Relaxed crystal structures

TiRu6Ga5 (Cmmm), relaxed in r2SCAN:
{"group": "Cmmm", "cell": {"a": 4.262, "b": 12.734, "c": 6.018}, "sites": [["Ti", "2a", 0, 0, 0], ["Ru", "4l", 0, 0.5, 0.2573], ["Ru", "8n", 0, 0.1697, 0.2503], ["Ga", "2d", 0, 0, 0.5], ["Ga", "4i", 0, 0.3383, 0], ["Ga", "4j", 0, 0.3345, 0.5]]}

TiCo6Ga5 (Cmmm), relaxed in r2SCAN:
{"group": "Cmmm", "cell": {"a": 4.105, "b": 12.33, "c": 5.632}, "sites": [["Ti", "2a", 0, 0, 0], ["Co", "4l", 0, 0.5, 0.2553], ["Co", "8n", 0, 0.1675, 0.2514], ["Ga", "2d", 0, 0, 0.5], ["Ga", "4i", 0, 0.336, 0], ["Ga", "4j", 0, 0.3336, 0.5]]}

TiNi8Ga3 (Immm), relaxed in r2SCAN:
{"group": "Immm", "cell": {"a": 11.07, "b": 6.774, "c": 3.674}, "sites": [["Ti", "2a", 0, 0, 0], ["Ga", "2d", 0.5, 0, 0.5], ["Ga", "4e", 0.3135, 0, 0], ["Ni", "4f", 0.3472, 0.5, 0], ["Ni", "4h", 0, 0.2698, 0.5], ["Ni", "8n", 0.1668, 0.2627, 0]]}

TiNi6Be2Ga3 (P4mm), relaxed in r2SCAN:
{"group": "P4mm", "cell": {"a": 3.804, "c": 9.201}, "sites": [["Be", "1a", 0, 0, 0], ["Be", "1b", 0.5, 0.5, -0.0028], ["Ni", "2c", 0.5, 0, 0.138], ["Ga", "1a", 0, 0, 0.3146], ["Ga", "1b", 0.5, 0.5, 0.3119], ["Ni", "2c", 0.5, 0, 0.4901], ["Ti", "1a", 0, 0, 0.6762], ["Ga", "1b", 0.5, 0.5, 0.6781], ["Ni", "2c", 0.5, 0, 0.8605]]}

TiCo6Be2Ga3 (Immm), relaxed in r2SCAN:
{"group": "Immm", "cell": {"a": 3.987, "b": 11.9, "c": 5.515}, "sites": [["Ti", "2a", 0, 0, 0], ["Be", "4g", 0, 0.3309, 0], ["Ga", "2c", 0.5, 0.5, 0], ["Ga", "4h", 0, 0.3367, 0.5], ["Co", "4j", 0.5, 0, 0.2643], ["Co", "8l", 0, 0.1706, 0.2561]]}

TiCo4BeGa2 (P4/mmm), relaxed in r2SCAN:
{"group": "P4/mmm", "cell": {"a": 4.016, "c": 5.592}, "sites": [["Ti", "1a", 0, 0, 0], ["Ga", "1c", 0.5, 0.5, 0], ["Ga", "1b", 0, 0, 0.5], ["Be", "1d", 0.5, 0.5, 0.5], ["Co", "4i", 0, 0.5, 0.2623]]}

TiNi8Ga3 (P2/m), relaxed in r2SCAN:
{"group": "P2/m", "cell": {"a": 5.015, "b": 3.661, "c": 8.073, "beta": 111.93}, "sites": [["Ti", "1a", 0, 0, 0], ["Ga", "1h", 0.5, 0.5, 0.5], ["Ga", "2m", 0.3032, 0, 0.6829], ["Ni", "2n", 0.1472, 0.5, 0.8366], ["Ni", "2n", 0.3509, 0.5, 0.1688], ["Ni", "1f", 0, 0.5, 0.5], ["Ni", "1d", 0.5, 0, 0], ["Ni", "2m", 0.8016, 0, 0.6558]]}

TiNi7BeGa3 (P2/m), relaxed in r2SCAN:
{"group": "P2/m", "cell": {"a": 5.061, "b": 3.559, "c": 8.131, "beta": 111.36}, "sites": [["Ti", "1a", 0, 0, 0], ["Ga", "1h", 0.5, 0.5, 0.5], ["Ga", "2m", 0.3039, 0, 0.6792], ["Ni", "2n", 0.1576, 0.5, 0.8391], ["Ni", "2n", 0.3504, 0.5, 0.1655], ["Ni", "1f", 0, 0.5, 0.5], ["Be", "1d", 0.5, 0, 0], ["Ni", "2m", 0.8085, 0, 0.6624]]}

TiNi8Ga3 (Pm), relaxed in r2SCAN:
{"group": "Pm", "cell": {"a": 5.017, "b": 3.688, "c": 7.462, "beta": 91.82}, "sites": [["Ti", "1a", 0.702, 0, 0.611], ["Ga", "1a", 0.214, 0, 0.919], ["Ga", "1b", 0.8903, 0.5, 0.1135], ["Ga", "1b", 0.3865, 0.5, 0.4175], ["Ni", "1a", 0.1417, 0, 0.2476], ["Ni", "1a", 0.6372, 0, 0.2786], ["Ni", "1b", 0.458, 0.5, 0.757], ["Ni", "1b", 0.9566, 0.5, 0.776], ["Ni", "1a", 0.1901, 0, 0.5928], ["Ni", "1a", 0.6996, 0, 0.9402], ["Ni", "1b", 0.4097, 0.5, 0.0892], ["Ni", "1b", 0.9057, 0.5, 0.4391]]}

Ni2Ga (Pnma), relaxed in r2SCAN:
{"group": "Pnma", "cell": {"a": 4.985, "b": 3.741, "c": 7.317}, "sites": [["Ni", "4c", 0.0675, 0.25, 0.2322], ["Ni", "4c", 0.1569, 0.25, 0.5718], ["Ga", "4c", 0.6759, 0.25, 0.5998]]}

TiNi8Ga3 (Pmma), relaxed in r2SCAN:
{"group": "Pmma", "cell": {"a": 7.335, "b": 3.643, "c": 10.289}, "sites": [["Ti", "2a", 0, 0, 0], ["Ni", "2f", 0.25, 0.5, 0.004], ["Ga", "4i", 0.9745, 0, 0.3352], ["Ga", "2f", 0.25, 0.5, 0.3315], ["Ni", "2f", 0.25, 0.5, 0.6635], ["Ni", "4j", -0.0038, 0.5, 0.1686], ["Ni", "2e", 0.25, 0, 0.1753], ["Ni", "2e", 0.25, 0, 0.8379], ["Ni", "2d", 0, 0.5, 0.5], ["Ni", "2e", 0.25, 0, 0.4864]]}
